Relaxed structures from a DFT study of interstitial H in amorphous In-Ga-Zn oxide (In:Ga:Zn = 1:4:1)

They can include metastable forms and reference structures, such as a clean host or a free molecule. Learned potentials proposed many of the starting structures, and made any amorphous part.

A periodic cell (Ga48HIn12O102Zn12, charge -1), relaxed in r2SCAN:
175
Lattice="12.9534 0 0 0 12.9534 0 0 0 12.9534" pbc="T T T"
O 12.191 5.087 0.027
O 3.648 12.031 0.02
O 4.71 5.432 0.098
O 1.787 9.049 0.323
O 11.671 9.371 0.276
Ga 0.343 10.171 0.365
O 8.856 9.101 0.522
O 9.968 6.535 0.772
O 2.658 3.477 0.88
Ga 2.888 5.399 1.078
O 7.378 6.38 1.341
Zn 10.516 8.35 1.449
Zn 7.378 9.989 1.428
O 1.302 0.323 1.556
In 7.22 1.772 1.596
Ga 9.72 12.42 1.607
O 5.922 3.39 1.701
O 10.237 3.674 1.698
Zn 5.52 6.718 1.683
O 9.207 1.251 1.831
In 2.887 11.934 1.924
In 12.416 4.635 1.98
Zn 2.885 8.617 1.959
O 11.413 0.091 2.121
O 3.661 6.808 2.069
O 0.759 10.841 2.099
O 12.73 2.617 2.214
O 8.29 11.52 2.329
In 1.896 2.164 2.447
O 1.415 5.338 2.378
O 3.803 10.227 2.437
Ga 10.927 1.994 2.455
In 9.235 5.418 2.553
O 3.639 0.814 2.743
O 6.391 8.906 2.769
Ga 0.028 12.479 2.926
O 11.243 8.819 3.139
O 1.538 8.078 3.265
O 6.594 0.792 3.373
Zn 6.127 4.371 3.385
O 11.282 5.598 3.422
O 8.936 7.281 3.564
In 0.15 9.487 3.679
Ga 1.834 6.389 3.83
Ga 7.174 7.632 3.837
Ga 4.926 1.425 3.859
O 8.023 4.129 3.876
O 5.891 6.277 3.933
Zn 4.988 9.848 3.879
Ga 7.67 12.278 3.886
O 1.102 0.588 4.063
O 4.744 3.224 4.175
O 11.156 2 4.308
O 1.704 3.182 4.295
O 12.362 11.405 4.334
Ga 10.037 8.477 4.461
Zn 0.115 2.135 4.832
O 3.249 5.644 4.793
O 6.533 11.138 4.802
O 9.109 12.758 4.928
Ga 3.216 3.818 5.036
O 9.124 9.971 4.983
Ga 11.837 6.001 5.094
O 4.071 8.447 5.091
Zn 2.554 12.819 5.117
O 3.581 11.122 5.225
Ga 4.652 6.726 5.323
O 0.706 6.255 5.386
O 4.366 0.82 5.559
Ga 10.159 1.243 5.61
O 7.201 8.114 5.649
O 1.061 9.654 5.638
Ga 8.073 3.827 5.714
O 11.075 7.585 5.714
Ga 2.882 9.559 5.999
Ga 7.481 9.908 6.044
Ga 0.072 11.216 6.064
Ga 9.905 11.399 6.071
O 11.381 4.785 6.367
In 5.197 11.905 6.371
O 9.207 2.517 6.49
O 6.642 2.934 6.538
O 8.521 5.439 6.488
O 11.422 10.496 6.602
O 1.334 12.429 6.615
O 12.676 2.017 6.758
O 3.552 3.27 6.752
O 10.789 0.027 6.862
Ga 5.058 2.055 6.901
O 5.393 6.054 6.879
O 5.878 10.043 7.066
Ga 1.249 6.095 7.213
In 7.223 6.847 7.35
O 8.581 10.854 7.301
O 6.339 0.443 7.437
In 11.812 8.656 7.428
Ga 12.261 3.633 7.542
O 1.034 4.309 7.656
O 2.959 6.425 7.678
Ga 0.653 0.716 7.758
In 10.12 5.727 7.848
O 2.97 9.383 7.842
In 7.891 1.767 8.039
O 0.023 7.028 8.227
H 0.208 9.575 8.225
O 4.194 11.992 8.228
Ga 2.426 3.219 8.271
Ga 4.474 5.428 8.447
O 10.191 7.758 8.395
O 4.416 1.712 8.653
Ga 10.94 0.144 8.789
O 7.274 8.438 8.761
O 12.734 12.418 8.793
O 1.493 1.801 8.944
O 11.27 4.36 8.928
Ga 6.114 9.856 8.853
O 9.059 0.174 8.987
O 5.983 4.25 8.958
Zn 3.274 7.827 9.02
O 8.335 6.134 9.121
Ga 3.275 10.694 9.062
Ga 8.516 11.36 9.093
Ga 5.479 0.082 9.178
O 8.604 3.3 9.316
O 11.438 1.845 9.44
O 3.471 4.141 9.43
O 6.737 11.475 9.552
Ga 8.87 8.029 9.712
O 4.724 6.713 9.792
Ga 4.99 2.965 9.883
Ga 7.524 4.694 9.896
Ga 0.071 7.923 9.92
O 6.604 1.562 9.998
Ga 10.297 3.195 10.049
O 4.686 9.672 10.049
O 9.074 9.918 10.153
O 2.03 11.391 10.198
O 1.863 8.097 10.336
Ga 12.933 11.245 10.286
O 11.001 11.963 10.447
Zn 0.252 2.085 10.534
O 12.216 9.515 10.46
O 4.651 12.713 10.832
O 12.37 6.537 10.968
O 1.249 3.691 11.193
O 9.999 4.43 11.43
O 9.519 7.409 11.377
Ga 2.866 12.582 11.364
Ga 7.574 1.477 11.533
O 9.421 1.647 11.514
O 6.678 5.084 11.477
Ga 5.355 6.479 11.527
Ga 10.672 0.302 11.73
O 2.018 1.21 11.718
O 4.594 2.929 11.714
Ga 0.573 5.287 11.762
O 6.73 7.829 11.792
Ga 5.473 9.222 11.75
In 10.338 10.034 11.785
Ga 10.787 6.046 12.023
Ga 2.422 7.889 12.049
O 12.056 1.449 12.06
Ga 2.736 2.913 12.066
O 0.332 11.599 12.141
O 4.23 7.985 12.286
Ga 5.442 12.187 12.436
O 2.023 6.136 12.521
O 7.539 2.939 12.705
Ga 5.874 3.958 12.848
O 6.14 10.532 12.81
O 9.952 11.937 12.828
O 6.764 0.421 12.879
Zn 0.433 0.474 12.893
Zn 9.546 3.268 12.9
Ga 8.264 7.391 12.919

A periodic cell (Ga48HIn12O102Zn12, charge -1), relaxed in HSE06:
175
Lattice="12.9534 0 0 0 12.9534 0 0 0 12.9534" pbc="T T T"
O 3.657 12.044 0.018
O 12.202 5.115 0.065
O 4.716 5.426 0.105
O 11.676 9.356 0.219
O 1.781 9.035 0.321
Ga 0.342 10.159 0.353
O 8.86 9.102 0.508
O 9.967 6.536 0.777
O 2.658 3.469 0.892
Ga 2.886 5.395 1.091
O 7.385 6.395 1.349
Zn 10.53 8.361 1.425
Zn 7.394 9.993 1.429
O 1.303 0.32 1.555
In 7.213 1.757 1.582
Ga 9.725 12.438 1.608
O 5.941 3.382 1.695
O 10.232 3.68 1.714
Zn 5.519 6.718 1.673
O 9.202 1.264 1.821
In 2.895 11.95 1.912
In 12.423 4.635 2.001
Zn 2.867 8.619 1.968
O 3.658 6.81 2.061
O 0.738 10.839 2.077
O 11.404 0.105 2.152
O 12.726 2.627 2.244
O 8.299 11.537 2.329
In 1.891 2.154 2.45
O 1.42 5.329 2.392
Ga 10.921 2.005 2.474
O 3.764 10.243 2.463
In 9.252 5.429 2.567
O 3.637 0.815 2.743
O 6.405 8.921 2.784
Ga 0.028 12.474 2.923
O 11.247 8.832 3.122
O 1.512 8.063 3.258
O 6.59 0.789 3.357
Zn 6.145 4.363 3.385
O 11.293 5.604 3.428
O 8.94 7.283 3.577
In 0.154 9.491 3.666
Ga 1.83 6.387 3.837
Ga 7.178 7.634 3.839
Ga 4.926 1.421 3.857
O 8.033 4.151 3.895
O 5.893 6.282 3.933
Zn 4.984 9.85 3.875
Ga 7.672 12.285 3.885
O 1.108 0.577 4.056
O 4.755 3.219 4.175
O 11.142 2.005 4.322
O 1.722 3.162 4.289
O 12.389 11.393 4.327
Ga 10.044 8.498 4.446
Zn 0.114 2.122 4.822
O 3.249 5.642 4.794
O 6.54 11.153 4.809
O 9.104 12.765 4.935
Ga 3.225 3.814 5.026
O 9.12 9.981 4.974
Ga 11.835 6.034 5.096
O 4.074 8.447 5.095
Zn 2.553 12.815 5.14
Ga 4.654 6.726 5.317
O 3.597 11.13 5.253
O 0.705 6.258 5.392
O 4.383 0.818 5.558
Ga 10.151 1.246 5.622
O 1.093 9.664 5.604
Ga 8.064 3.827 5.726
O 11.088 7.623 5.703
O 7.21 8.118 5.651
Ga 2.897 9.563 6.006
Ga 7.487 9.912 6.035
Ga 0.081 11.188 6.064
Ga 9.899 11.407 6.069
O 11.371 4.823 6.367
In 5.212 11.908 6.378
O 9.187 2.51 6.497
O 8.501 5.437 6.504
O 6.636 2.934 6.553
O 11.411 10.498 6.569
O 1.304 12.439 6.615
O 3.534 3.252 6.741
O 12.667 2.035 6.755
O 10.778 0.034 6.873
Ga 5.053 2.054 6.902
O 5.383 6.082 6.891
O 5.895 10.05 7.066
Ga 1.237 6.113 7.218
In 7.215 6.857 7.345
O 8.591 10.841 7.301
O 6.349 0.442 7.44
In 11.783 8.678 7.448
Ga 12.249 3.654 7.519
O 1.014 4.331 7.659
O 2.947 6.42 7.689
Ga 0.63 0.726 7.755
In 10.095 5.723 7.846
O 2.981 9.386 7.847
In 7.885 1.765 8.048
H 0.205 9.643 8.126
O 0.034 7.072 8.231
O 4.218 11.984 8.231
Ga 2.404 3.235 8.251
O 10.185 7.741 8.393
Ga 4.465 5.436 8.454
O 4.426 1.703 8.65
Ga 10.931 0.151 8.796
O 7.278 8.431 8.765
Ga 6.126 9.854 8.848
O 12.727 12.441 8.812
O 1.478 1.818 8.925
O 11.235 4.347 8.899
O 9.055 0.165 8.984
O 5.961 4.25 8.96
Zn 3.257 7.822 9.025
O 8.319 6.126 9.111
Ga 3.296 10.693 9.063
Ga 8.523 11.351 9.088
Ga 5.494 0.08 9.177
O 8.585 3.29 9.339
O 3.46 4.133 9.409
O 11.422 1.841 9.464
O 6.751 11.465 9.548
Ga 8.87 8.015 9.717
O 4.708 6.705 9.807
Ga 4.969 2.964 9.875
Ga 7.502 4.691 9.884
Ga 0.074 7.897 9.941
O 6.602 1.555 10
Ga 10.287 3.197 10.048
O 4.705 9.671 10.047
O 9.086 9.907 10.152
O 2.048 11.395 10.189
Ga 12.944 11.235 10.265
O 1.86 8.08 10.356
O 12.224 9.509 10.397
O 10.994 11.952 10.449
Zn 0.251 2.086 10.535
O 4.666 12.697 10.829
O 12.37 6.511 10.976
O 1.246 3.686 11.219
O 9.499 7.365 11.374
Ga 2.886 12.581 11.352
Ga 7.574 1.475 11.529
O 9.416 1.629 11.527
O 10.045 4.401 11.451
O 6.667 5.072 11.471
Ga 5.356 6.471 11.532
Ga 10.68 0.302 11.724
O 2.035 1.201 11.713
O 4.582 2.938 11.706
Ga 5.478 9.211 11.746
Ga 0.573 5.279 11.79
O 6.725 7.819 11.8
In 10.344 10.069 11.77
Ga 10.786 6.034 12.038
O 12.073 1.425 12.062
Ga 2.732 2.907 12.08
Ga 2.43 7.874 12.061
O 0.337 11.572 12.118
O 4.234 7.983 12.284
Ga 5.45 12.178 12.433
O 2.026 6.127 12.534
O 7.533 2.93 12.7
Ga 5.871 3.95 12.845
O 6.132 10.524 12.808
O 9.982 11.941 12.84
Zn 0.459 0.439 12.87
O 6.761 0.419 12.874
Zn 9.542 3.253 12.913
Ga 8.269 7.39 12.922

A periodic cell (Ga48HIn12O102Zn12, charge -1), relaxed in r2SCAN:
175
Lattice="12.9534 0 0 0 12.9534 0 0 0 12.9534" pbc="T T T"
O 3.671 12.051 0.039
O 12.22 5.251 0.055
O 4.718 5.428 0.184
O 1.755 9.01 0.304
Ga 0.286 10.098 0.358
O 8.834 9.112 0.53
O 9.923 6.514 0.766
O 2.668 3.45 0.902
Ga 2.896 5.371 1.103
Zn 10.575 8.292 1.334
O 7.338 6.412 1.378
Zn 7.348 9.982 1.491
O 1.28 0.258 1.554
In 7.217 1.787 1.62
Ga 9.695 12.466 1.641
O 5.917 3.388 1.729
O 10.249 3.704 1.704
Zn 5.477 6.796 1.754
O 9.201 1.291 1.876
In 2.889 11.924 1.933
In 12.398 4.659 1.988
Zn 2.833 8.613 1.953
O 11.389 0.098 2.146
O 0.625 10.774 2.098
O 12.719 2.633 2.197
O 3.599 6.789 2.153
O 8.282 11.531 2.332
In 1.86 2.13 2.429
O 1.412 5.3 2.383
Ga 10.929 2.015 2.465
O 3.759 10.207 2.463
In 9.219 5.426 2.58
O 3.604 0.795 2.792
O 6.335 8.867 2.781
Ga 12.926 12.416 2.938
O 11.207 8.877 3.005
O 1.485 8.075 3.253
O 6.586 0.811 3.386
Zn 6.096 4.403 3.398
O 11.271 5.642 3.432
O 8.912 7.289 3.573
In 0.089 9.444 3.736
Ga 1.885 6.394 3.786
Ga 4.917 1.44 3.866
O 7.995 4.136 3.889
Ga 7.147 7.622 3.88
Zn 4.947 9.837 3.923
Ga 7.672 12.302 3.89
O 5.851 6.288 4.001
O 1.041 0.529 4.057
O 4.732 3.233 4.185
O 11.141 2.038 4.317
O 1.71 3.115 4.294
Ga 10.041 8.513 4.366
O 12.254 11.376 4.39
O 6.541 11.136 4.74
Zn 0.1 2.111 4.824
O 3.229 5.624 4.838
O 9.116 12.771 4.927
Ga 3.197 3.794 5.048
O 9.213 10.024 4.956
Ga 11.842 6.091 5.096
Zn 2.559 12.848 5.102
O 4.03 8.44 5.179
O 3.567 11.127 5.225
O 0.725 6.26 5.335
Ga 4.609 6.708 5.43
O 4.364 0.825 5.566
Ga 10.125 1.271 5.604
O 11.183 7.757 5.617
Ga 8.008 3.828 5.73
O 7.245 8.151 5.66
O 1.032 9.686 5.655
Ga 7.545 9.953 6.019
Ga 2.853 9.599 6.058
Ga 0.103 11.27 6.068
Ga 10.007 11.407 6.062
In 5.204 11.927 6.349
O 11.362 4.898 6.385
O 9.179 2.536 6.505
O 8.452 5.443 6.497
O 6.609 2.921 6.57
O 1.335 12.506 6.612
O 10.816 0.057 6.831
O 12.676 2.089 6.753
O 3.5 3.22 6.763
O 11.535 10.564 6.837
Ga 5.031 2.038 6.941
O 5.411 5.949 6.915
O 5.988 10.166 7.011
Ga 1.323 6.18 7.125
O 8.699 10.812 7.274
O 6.357 0.425 7.446
In 7.176 6.889 7.371
Ga 12.282 3.721 7.493
In 11.677 8.689 7.532
O 1.03 4.425 7.666
O 3.011 6.445 7.691
Ga 0.618 0.774 7.761
In 9.992 5.591 7.902
O 2.665 9.504 7.891
In 7.883 1.755 8.072
O 0.183 7.299 8.063
H 4.975 8.338 8.168
O 4.192 11.958 8.222
Ga 2.376 3.274 8.27
O 10.19 7.621 8.424
Ga 4.477 5.423 8.538
O 4.426 1.649 8.681
O 7.401 8.496 8.7
Ga 10.903 0.089 8.782
Ga 5.92 9.63 8.768
O 12.717 12.459 8.775
O 11.273 4.305 8.924
Zn 3.478 7.932 8.943
O 9.032 0.093 8.984
O 1.439 1.867 8.953
O 5.965 4.205 9.033
Ga 8.422 11.269 9.041
Ga 3.232 10.727 9.108
O 8.266 6.115 9.16
Ga 5.519 12.939 9.175
O 8.613 3.325 9.318
O 11.393 1.763 9.511
O 3.455 4.1 9.453
O 6.664 11.324 9.503
O 12.475 9.528 9.613
Ga 8.878 7.997 9.729
Ga 4.966 2.902 9.907
Ga 0.279 7.864 9.85
O 6.64 1.521 10.01
Ga 7.49 4.674 9.956
O 4.675 6.614 9.957
Ga 10.296 3.151 10.07
O 9.113 9.891 10.14
O 4.596 9.774 10.206
Ga 12.934 11.246 10.22
O 2.011 11.496 10.219
O 2.025 8.057 10.332
O 11.018 11.895 10.474
Zn 0.237 2.086 10.56
O 12.44 6.544 10.877
O 4.704 12.754 10.861
O 1.225 3.693 11.241
O 10.073 4.412 11.443
O 9.508 7.375 11.391
Ga 2.928 12.623 11.365
O 9.435 1.657 11.523
Ga 7.587 1.464 11.556
O 6.726 5.099 11.572
Ga 5.381 6.478 11.631
Ga 10.701 0.312 11.689
O 2.027 1.213 11.736
O 4.595 2.932 11.743
Ga 0.603 5.321 11.77
O 6.746 7.857 11.785
Ga 5.473 9.254 11.794
In 10.073 10.132 11.915
Ga 10.8 6.066 11.998
O 12.094 1.411 12.097
Ga 2.73 2.92 12.082
Ga 2.511 7.87 12.06
O 0.252 11.489 12.104
O 2.072 6.125 12.533
O 4.29 8.001 12.455
Ga 5.47 12.188 12.464
O 7.549 2.933 12.726
O 9.902 12.021 12.847
Zn 0.466 0.357 12.851
O 6.789 0.421 12.914
Zn 9.537 3.292 12.915
Ga 5.873 3.954 12.885
Ga 8.238 7.368 12.935
O 11.652 9.249 12.946
O 6.171 10.546 12.866

A periodic cell (Ga48HIn12O102Zn12, charge -1), relaxed in HSE06:
175
Lattice="12.9534 0 0 0 12.9534 0 0 0 12.9534" pbc="T T T"
O 3.68 12.068 0.031
O 12.226 5.267 0.072
O 4.721 5.426 0.185
O 1.737 8.998 0.301
Ga 0.28 10.098 0.346
O 8.832 9.115 0.524
O 9.925 6.52 0.776
O 2.663 3.452 0.909
Ga 2.89 5.377 1.107
Zn 10.577 8.305 1.338
O 7.343 6.419 1.384
Zn 7.352 9.993 1.49
O 1.288 0.261 1.554
In 7.21 1.769 1.6
Ga 9.7 12.485 1.642
O 5.94 3.383 1.72
O 10.245 3.709 1.714
Zn 5.475 6.792 1.746
O 9.195 1.304 1.87
In 2.912 11.955 1.92
In 12.4 4.662 1.994
Zn 2.815 8.622 1.954
O 3.596 6.795 2.14
O 0.601 10.78 2.079
O 11.384 0.116 2.166
O 12.718 2.646 2.222
O 8.295 11.546 2.334
In 1.858 2.13 2.429
O 1.408 5.307 2.388
Ga 10.924 2.028 2.482
O 3.724 10.229 2.479
In 9.235 5.433 2.593
O 3.611 0.811 2.782
O 6.346 8.882 2.795
Ga 12.929 12.42 2.93
O 11.225 8.845 3.023
O 1.48 8.073 3.261
O 6.585 0.805 3.367
Zn 6.119 4.393 3.398
O 11.279 5.635 3.437
O 8.913 7.29 3.579
In 0.101 9.458 3.715
Ga 1.877 6.395 3.79
Ga 4.923 1.439 3.863
O 8.009 4.157 3.909
Ga 7.149 7.626 3.881
Zn 4.941 9.841 3.918
Ga 7.679 12.308 3.892
O 5.854 6.293 3.993
O 1.053 0.519 4.051
O 4.746 3.23 4.184
O 11.132 2.034 4.329
O 1.727 3.103 4.286
Ga 10.046 8.508 4.376
O 12.27 11.372 4.376
O 6.555 11.146 4.75
Zn 0.105 2.1 4.818
O 3.228 5.624 4.833
O 9.115 12.766 4.94
Ga 3.208 3.793 5.036
O 9.224 10.021 4.962
Ga 11.841 6.096 5.099
Zn 2.565 12.846 5.124
O 4.036 8.44 5.179
O 3.586 11.132 5.243
O 0.721 6.26 5.341
Ga 4.612 6.708 5.416
O 4.384 0.821 5.559
Ga 10.122 1.262 5.613
O 11.162 7.742 5.64
O 1.054 9.701 5.626
Ga 8.009 3.825 5.744
O 7.26 8.149 5.663
Ga 7.556 9.951 6.015
Ga 2.864 9.602 6.055
Ga 0.109 11.262 6.051
Ga 10.009 11.401 6.073
O 11.354 4.907 6.384
In 5.22 11.925 6.354
O 9.163 2.516 6.509
O 8.441 5.437 6.518
O 6.608 2.919 6.581
O 1.315 12.512 6.611
O 3.487 3.204 6.747
O 10.815 0.048 6.838
O 12.672 2.095 6.75
O 11.548 10.548 6.818
Ga 5.031 2.035 6.938
O 5.402 5.975 6.919
O 6.009 10.171 7.011
Ga 1.311 6.183 7.132
O 8.715 10.789 7.283
O 6.362 0.425 7.445
In 7.171 6.892 7.371
Ga 12.268 3.725 7.482
In 11.664 8.689 7.542
O 1.012 4.429 7.665
O 2.996 6.439 7.7
Ga 0.602 0.776 7.761
In 9.99 5.608 7.893
O 2.678 9.511 7.885
In 7.876 1.75 8.078
O 0.177 7.31 8.064
Ga 2.365 3.278 8.25
H 4.983 8.336 8.16
O 4.208 11.953 8.218
O 10.196 7.619 8.441
Ga 4.468 5.43 8.538
O 4.433 1.647 8.674
O 7.398 8.48 8.714
Ga 10.898 0.096 8.79
Ga 5.928 9.628 8.762
O 12.711 12.47 8.787
O 1.43 1.876 8.938
O 11.239 4.297 8.899
Zn 3.466 7.93 8.945
O 9.03 0.085 8.973
O 5.949 4.21 9.033
Ga 8.428 11.261 9.042
Ga 3.244 10.729 9.104
O 8.266 6.106 9.151
Ga 5.528 12.937 9.169
O 8.592 3.306 9.343
O 3.447 4.094 9.428
O 11.381 1.767 9.521
O 6.673 11.319 9.496
O 12.479 9.528 9.607
Ga 8.878 7.988 9.738
Ga 4.95 2.905 9.896
Ga 7.475 4.675 9.942
Ga 0.27 7.862 9.853
O 6.636 1.512 10.006
O 4.664 6.609 9.962
Ga 10.284 3.156 10.067
O 4.606 9.775 10.199
O 9.115 9.885 10.155
Ga 12.933 11.244 10.212
O 2.023 11.502 10.207
O 2.01 8.055 10.34
O 11.014 11.898 10.474
Zn 0.24 2.091 10.561
O 12.439 6.542 10.885
O 4.711 12.741 10.852
O 1.224 3.697 11.257
O 9.488 7.344 11.396
Ga 2.938 12.627 11.351
Ga 7.587 1.466 11.545
O 9.431 1.643 11.529
O 10.106 4.393 11.457
O 6.714 5.089 11.561
Ga 5.378 6.473 11.63
Ga 10.706 0.315 11.686
O 2.041 1.212 11.733
O 4.583 2.942 11.732
Ga 0.598 5.323 11.781
O 6.735 7.85 11.803
Ga 5.468 9.245 11.788
In 10.057 10.149 11.927
Ga 10.795 6.058 12.011
O 12.107 1.394 12.094
Ga 2.726 2.921 12.091
Ga 2.504 7.865 12.062
O 0.265 11.479 12.087
O 4.28 8.002 12.442
O 2.069 6.123 12.537
Ga 5.475 12.183 12.45
O 7.542 2.925 12.717
Zn 0.486 0.342 12.838
O 6.788 0.418 12.9
Zn 9.531 3.282 12.92
Ga 5.871 3.951 12.879
Ga 8.238 7.367 12.943
O 11.636 9.27 12.943
O 6.158 10.54 12.86
O 9.922 12.027 12.857

A periodic cell (Ga48HIn12O102Zn12, charge -1), relaxed in r2SCAN:
175
Lattice="12.9534 0 0 0 12.9534 0 0 0 12.9534" pbc="T T T"
Zn 0.462 0.478 0.011
O 11.676 9.292 0.042
O 3.667 12.113 0.037
O 12.197 5.209 0.116
O 4.708 5.447 0.159
O 1.767 9.094 0.319
Ga 0.294 10.186 0.377
O 8.828 9.109 0.534
O 9.922 6.554 0.76
O 2.666 3.471 0.9
Ga 2.881 5.373 1.112
O 7.35 6.373 1.365
Zn 10.595 8.306 1.386
Zn 7.326 9.956 1.474
O 1.343 0.372 1.641
In 7.223 1.77 1.596
Ga 9.713 12.415 1.622
O 5.877 3.347 1.706
O 10.201 3.701 1.722
O 9.203 1.244 1.781
Zn 5.493 6.754 1.76
Zn 2.884 8.649 1.929
In 2.863 11.893 1.913
O 11.407 0.067 2.118
O 12.697 2.593 2.109
In 12.388 4.641 2.096
O 3.607 6.811 2.139
O 0.691 10.867 2.109
O 8.322 11.456 2.339
Ga 10.902 1.996 2.402
O 1.427 5.33 2.42
O 3.836 10.217 2.412
In 1.875 2.255 2.636
In 9.21 5.451 2.575
O 6.325 8.861 2.785
O 11.199 8.998 3.032
Ga 0.02 12.544 2.973
O 3.561 0.565 3.091
O 1.517 8.158 3.213
O 6.628 0.699 3.329
O 11.214 5.843 3.335
Zn 6.146 4.351 3.378
O 8.889 7.329 3.548
In 0.115 9.496 3.747
Ga 1.956 6.494 3.769
Ga 5.001 1.319 3.906
O 8.024 4.124 3.897
Ga 7.136 7.63 3.894
Zn 4.928 9.83 3.932
Ga 7.674 12.188 3.892
O 5.87 6.252 3.962
O 0.966 0.785 4.146
O 10.93 1.947 4.253
O 4.956 3.11 4.306
Ga 10.085 8.45 4.389
O 12.401 11.443 4.404
O 12.906 4.091 4.497
H 0.891 4.298 4.481
Ga 3.17 3.608 4.663
O 3.243 5.506 4.732
O 6.553 11.057 4.821
Zn 12.763 2.176 4.868
Ga 11.956 5.909 5.022
O 9.062 12.662 4.981
Zn 2.617 12.893 5.025
O 4.001 8.357 5.125
O 9.228 9.928 5.075
O 3.606 11.082 5.245
O 0.796 6.472 5.346
Ga 4.59 6.618 5.357
O 4.465 0.773 5.63
Ga 10.012 1.194 5.601
O 11.231 7.649 5.583
Ga 8.017 3.812 5.734
O 7.208 8.116 5.688
O 1.05 9.667 5.728
Ga 2.884 9.544 6.044
Ga 7.53 9.896 6.09
Ga 0.152 11.283 6.112
Ga 9.98 11.35 6.14
O 11.326 4.949 6.447
In 5.236 11.885 6.41
O 9.165 2.512 6.513
O 3.345 3.174 6.532
O 8.44 5.418 6.519
O 6.619 2.915 6.62
O 1.414 12.524 6.583
O 10.791 0.029 6.836
O 12.64 2.086 6.818
Ga 4.954 2.182 6.812
O 11.563 10.548 6.827
O 5.399 6 6.898
Ga 1.31 6.237 7.12
O 5.913 10.024 7.113
In 7.192 6.858 7.382
In 11.689 8.629 7.422
O 8.653 10.787 7.362
O 6.503 0.266 7.51
Ga 12.25 3.742 7.514
O 0.99 4.483 7.641
Ga 0.693 0.791 7.741
O 3.009 6.498 7.671
In 10.003 5.64 7.911
O 2.904 9.415 7.895
In 7.859 1.76 8.077
Ga 2.351 3.317 8.125
O 0.177 7.321 8.123
O 4.233 11.974 8.26
O 10.125 7.697 8.367
Ga 4.484 5.464 8.485
O 4.495 1.712 8.567
Ga 10.969 0.15 8.771
O 7.254 8.422 8.812
O 12.777 12.478 8.758
O 1.506 1.901 8.918
Ga 6.13 9.866 8.903
O 9.097 0.174 9.017
O 5.971 4.274 9.02
O 11.266 4.347 8.963
Zn 3.317 7.869 9.052
Ga 3.286 10.717 9.103
Ga 8.525 11.377 9.115
Ga 5.532 0.081 9.163
O 8.289 6.127 9.171
O 8.611 3.318 9.335
O 3.457 4.125 9.306
O 11.437 1.812 9.515
Ga 8.859 8.014 9.731
O 12.424 9.564 9.676
O 6.769 11.44 9.664
Ga 4.951 2.955 9.847
O 4.709 6.714 9.86
Ga 0.174 7.894 9.91
O 6.61 1.574 10.02
Ga 7.508 4.678 9.957
Ga 10.301 3.172 10.085
O 4.679 9.66 10.08
O 9.094 9.904 10.152
Ga 12.935 11.274 10.241
O 2.042 11.437 10.219
O 1.926 8.088 10.393
O 11.037 11.931 10.441
Zn 0.265 2.1 10.541
O 4.67 12.743 10.825
O 12.399 6.549 10.942
O 1.232 3.721 11.223
O 9.514 7.413 11.387
Ga 2.889 12.63 11.362
Ga 7.594 1.485 11.543
O 9.441 1.664 11.528
O 10.033 4.436 11.455
O 6.688 5.106 11.542
Ga 5.359 6.487 11.589
Ga 10.71 0.312 11.694
O 1.998 1.227 11.718
O 4.559 2.974 11.681
Ga 0.565 5.303 11.829
O 6.732 7.842 11.816
Ga 5.473 9.231 11.781
In 10.079 10.08 11.924
Ga 10.794 6.064 12.036
O 12.091 1.426 12.089
Ga 2.709 2.928 12.094
Ga 2.443 7.889 12.109
O 0.294 11.582 12.124
O 4.247 8.004 12.377
Ga 5.459 12.202 12.427
O 2.034 6.145 12.563
O 7.532 2.949 12.714
O 6.138 10.545 12.834
O 9.91 11.989 12.82
O 6.783 0.422 12.881
Zn 9.533 3.297 12.922
Ga 5.849 3.954 12.863
Ga 8.246 7.367 12.942
